Relaxed point defects in SnSi3Ge4 (P63mc)

Each is one defect in a periodic cell, named by the atoms that it adds and removes. Nearby atoms may have rearranged, and its site needn't be the most stable one. Unless it was free, the lattice is the bulk crystal's, which may come from another functional.

One interstitial Sn atom (Ge24Si18Sn7, charge +2), loosely relaxed in r2SCAN+rVV10:
49
Lattice="7.9789 0 -6.5985 -3.9895 6.91 -6.5985 3.9895 6.91 6.5985" pbc="T T T"
Si 5.961 5.749 -9.88
Si 2.134 5.807 -9.886
Si 4.012 9.173 -9.889
Ge 2.168 5.727 -7.5
Ge 5.908 5.804 -7.471
Ge 4.042 9.078 -7.482
Si 6.056 1.179 -6.576
Sn 0.055 4.599 -6.582
Si 4.046 4.604 -6.578
Sn 8.004 4.607 -6.554
Si 2.052 7.935 -6.623
Si -2.041 8.022 -6.593
Si 5.991 8.019 -6.583
Sn 2.036 10.357 -5.338
Ge 6.121 1.105 -4.175
Ge 3.993 4.682 -4.17
Ge -2.12 7.957 -4.193
Ge 5.908 7.969 -4.186
Ge 8.018 11.612 -4.196
Ge 2.106 7.85 -4.132
Ge -0.017 4.573 -3.973
Ge 7.963 4.599 -3.943
Ge 4.098 11.562 -3.922
Sn 3.997 2.261 -3.295
Si 2.012 5.633 -3.269
Si 5.935 5.75 -3.296
Si 9.918 5.841 -3.292
Si 4.029 9.125 -3.283
Sn -0.053 9.161 -3.254
Sn 7.97 9.204 -3.272
Ge 0.018 2.207 -0.886
Ge 5.909 5.834 -0.88
Ge 2.049 5.86 -0.893
Ge 10.278 5.926 -0.931
Ge 4.013 9.09 -0.873
Ge 1.954 12.713 -0.879
Ge 3.953 2.26 -0.689
Ge 0.012 9.212 -0.65
Ge 7.998 9.193 -0.662
Sn 8.199 4.708 -0.099
Si 3.93 4.679 -0.031
Si 2.043 8.064 -0.009
Si 5.978 8.051 0.014
Si 0.081 11.541 -0.001
Ge 2.086 8.026 2.395
Ge 5.873 8.005 2.411
Ge 3.879 4.775 2.455
Si 5.944 5.798 3.313
Si 3.98 9.155 3.304
